Relaxed structures: Fm-3m Pd(111) on P-3m1 MgO2H2(0001)

9 cells of Pd(111) on 7 of MgO2H2(0001), with [01-1] along [5-4-10]; the film is strained by −0.2% and −0.2% in the plane and +0.3% along its normal. The learned potential PET-MAD placed the film on the substrate, for up to three pairs of terminations. DFT then relaxed up to 6 Å on each side of the interface, with the rest of the substrate held and the rest of the film rigid, and the same atoms of each slab alone.

The interface (H56Mg28O56Pd54), relaxed in r2SCAN+rVV10:
194
Lattice="-1.5599 8.1053 0 -6.2395 -5.4035 0 0 0 44.8" pbc="T T F"
H -6.228 -1.811 6.885
H -3.109 -1.811 6.885
H -4.668 0.891 6.885
H -1.549 0.891 6.885
H -6.228 3.593 6.885
H -3.109 3.593 6.885
H -1.549 6.295 6.885
O -6.234 -1.805 7.84
O -3.115 -1.805 7.84
O -4.675 0.896 7.84
O -1.555 0.896 7.84
O -6.234 3.598 7.84
O -3.115 3.598 7.84
O -1.555 6.3 7.84
Mg -4.675 -2.706 8.864
Mg -6.235 -0.004 8.864
Mg -3.115 -0.004 8.864
Mg -7.795 2.698 8.864
Mg -4.675 2.698 8.864
Mg -1.555 2.698 8.864
Mg -3.115 5.399 8.864
O -6.233 -3.607 9.91
O -4.673 -0.906 9.91
O -1.553 -0.906 9.91
O -6.233 1.796 9.91
O -3.113 1.796 9.91
O -4.673 4.498 9.91
O -1.553 4.498 9.91
H -6.237 -3.605 10.869
H -4.678 -0.904 10.869
H -1.558 -0.904 10.869
H -6.237 1.798 10.869
H -3.118 1.798 10.869
H -4.678 4.5 10.869
H -1.558 4.5 10.869
H -6.239 -1.801 11.49
H -3.12 -1.801 11.49
H -4.68 0.901 11.49
H -1.56 0.901 11.49
H -6.239 3.602 11.49
H -3.12 3.602 11.49
H -1.56 6.304 11.49
O -6.239 -1.801 12.455
O -3.12 -1.801 12.455
O -4.68 0.901 12.455
O -1.56 0.901 12.455
O -6.239 3.602 12.455
O -3.12 3.602 12.455
O -1.56 6.304 12.455
Mg -4.68 -2.702 13.492
Mg -6.239 0 13.492
Mg -3.12 0 13.492
Mg 0 0 13.492
Mg -4.68 2.702 13.492
Mg -1.56 2.702 13.492
Mg -3.12 5.404 13.492
O -6.239 -3.602 14.53
O -4.68 -0.901 14.53
O -1.56 -0.901 14.53
O -6.239 1.801 14.53
O -3.12 1.801 14.53
O -4.68 4.503 14.53
O -1.56 4.503 14.53
H -6.239 -3.602 15.495
H -4.68 -0.901 15.495
H -1.56 -0.901 15.495
H -6.239 1.801 15.495
H -3.12 1.801 15.495
H -4.68 4.503 15.495
H -1.56 4.503 15.495
H -6.239 -1.801 16.063
H -3.12 -1.801 16.063
H -4.68 0.901 16.063
H -1.56 0.901 16.063
H -6.239 3.602 16.063
H -3.12 3.602 16.063
H -1.56 6.304 16.063
O -6.239 -1.801 17.028
O -3.12 -1.801 17.028
O -4.68 0.901 17.028
O -1.56 0.901 17.028
O -6.239 3.602 17.028
O -3.12 3.602 17.028
O -1.56 6.304 17.028
Mg -4.68 -2.702 18.066
Mg -6.239 0 18.066
Mg -3.12 0 18.066
Mg 0 0 18.066
Mg -4.68 2.702 18.066
Mg -1.56 2.702 18.066
Mg -3.12 5.404 18.066
O -6.239 -3.602 19.104
O -4.68 -0.901 19.104
O -1.56 -0.901 19.104
O -6.239 1.801 19.104
O -3.12 1.801 19.104
O -4.68 4.503 19.104
O -1.56 4.503 19.104
H -6.232 -3.593 20.065
H -4.668 -0.914 20.065
H -1.539 -0.886 20.065
H -6.237 1.776 20.065
H -3.119 1.812 20.065
H -4.705 4.513 20.065
H -1.579 4.498 20.065
H -6.257 -1.773 20.67
H -3.075 -1.782 20.681
H -4.67 0.886 20.692
H -1.559 0.904 20.681
H -6.247 3.56 20.676
H -3.152 3.627 20.682
H -1.566 6.291 20.683
O -6.244 -1.795 21.631
O -3.111 -1.796 21.641
O -1.557 0.901 21.642
O -6.241 3.594 21.637
O -3.128 3.612 21.643
O -1.562 6.302 21.644
O -4.68 0.895 21.653
Mg -4.681 -2.702 22.648
Mg -6.239 -5.402 22.687
Mg -6.238 -0.005 22.692
Mg -3.115 0.002 22.703
Mg -4.685 2.7 22.695
Mg -1.56 2.708 22.674
Mg -3.124 5.405 22.702
O -6.235 -3.593 23.701
O -4.675 -0.915 23.709
O -1.552 -0.899 23.723
O -6.248 1.795 23.716
O -3.115 1.812 23.685
O -4.693 4.505 23.711
O -1.561 4.505 23.716
H -3.088 1.906 24.645
H -6.207 -3.512 24.663
H -4.588 -1.035 24.664
H -1.457 -0.867 24.684
H -6.311 1.668 24.672
H -4.831 4.516 24.667
H -1.608 4.544 24.68
Pd -4.732 -2.861 26.697
Pd -2.663 -1.064 26.698
Pd -5.259 -0.151 26.701
Pd -0.574 0.734 26.697
Pd -5.761 2.558 26.705
Pd -1.086 3.432 26.7
Pd -3.676 4.341 26.694
Pd -1.609 6.147 26.697
Pd -3.172 1.632 26.756
Pd -5.253 -4.361 28.965
Pd -3.169 -2.564 28.962
Pd -5.769 -1.659 28.965
Pd -1.093 -0.76 28.964
Pd -3.694 0.133 28.98
Pd -6.291 1.046 28.966
Pd -1.605 1.942 28.978
Pd -4.212 2.847 28.978
Pd -2.128 4.643 28.964
Pd -6.3 -3.192 31.2
Pd -4.221 -1.394 31.201
Pd -6.82 -0.49 31.198
Pd -2.141 0.409 31.203
Pd -4.742 1.31 31.203
Pd -7.342 2.212 31.199
Pd -2.661 3.113 31.203
Pd -5.262 4.013 31.2
Pd -3.181 5.813 31.198
Pd -4.756 -2.937 33.436
Pd -2.676 -1.136 33.436
Pd -5.276 -0.235 33.436
Pd -0.597 0.665 33.436
Pd -3.196 1.566 33.436
Pd -5.796 2.466 33.436
Pd -1.117 3.367 33.436
Pd -3.716 4.268 33.436
Pd -1.637 6.069 33.436
Pd -5.274 -4.439 35.667
Pd -3.194 -2.638 35.667
Pd -5.794 -1.737 35.667
Pd -1.114 -0.837 35.667
Pd -3.714 0.064 35.667
Pd -6.314 0.965 35.667
Pd -1.634 1.865 35.667
Pd -4.234 2.766 35.667
Pd -2.154 4.567 35.667
Pd -6.315 -3.235 37.927
Pd -4.235 -1.434 37.927
Pd -6.835 -0.533 37.927
Pd -2.156 0.367 37.927
Pd -4.755 1.268 37.927
Pd -7.355 2.168 37.927
Pd -2.676 3.069 37.927
Pd -5.275 3.969 37.927
Pd -3.196 5.771 37.927

The strained slab of Fm-3m Pd(111) alone (Pd54), relaxed in r2SCAN+rVV10:
54
Lattice="-1.5599 8.1053 0 -6.2395 -5.4035 0 0 0 25.6" pbc="T T F"
Pd -4.736 -2.87 7.197
Pd -2.657 -1.068 7.197
Pd -5.258 -0.169 7.198
Pd -0.576 0.732 7.196
Pd -3.176 1.634 7.197
Pd -5.777 2.532 7.197
Pd -1.096 3.434 7.197
Pd -3.697 4.334 7.196
Pd -1.618 6.136 7.199
Pd -5.256 -4.372 9.456
Pd -3.173 -2.573 9.456
Pd -5.774 -1.671 9.457
Pd -1.096 -0.77 9.458
Pd -3.696 0.129 9.456
Pd -6.297 1.031 9.458
Pd -1.617 1.931 9.457
Pd -4.216 2.831 9.456
Pd -2.135 4.632 9.457
Pd -6.295 -3.173 11.684
Pd -4.214 -1.374 11.684
Pd -6.813 -0.472 11.685
Pd -2.134 0.429 11.684
Pd -4.734 1.329 11.684
Pd -7.334 2.231 11.684
Pd -2.655 3.131 11.684
Pd -5.254 4.031 11.683
Pd -3.173 5.832 11.685
Pd -4.732 -2.875 13.913
Pd -2.652 -1.074 13.913
Pd -5.252 -0.174 13.913
Pd -0.573 0.727 13.913
Pd -3.172 1.627 13.913
Pd -5.772 2.528 13.913
Pd -1.093 3.429 13.913
Pd -3.692 4.329 13.913
Pd -1.612 6.13 13.913
Pd -5.25 -4.377 16.145
Pd -3.17 -2.576 16.145
Pd -5.77 -1.675 16.145
Pd -1.09 -0.775 16.145
Pd -3.69 0.126 16.145
Pd -6.29 1.026 16.145
Pd -1.61 1.927 16.145
Pd -4.21 2.828 16.145
Pd -2.13 4.629 16.145
Pd -6.291 -3.173 18.404
Pd -4.211 -1.372 18.404
Pd -6.811 -0.472 18.404
Pd -2.131 0.429 18.404
Pd -4.731 1.329 18.404
Pd -7.331 2.23 18.404
Pd -2.651 3.131 18.404
Pd -5.251 4.031 18.404
Pd -3.171 5.832 18.404
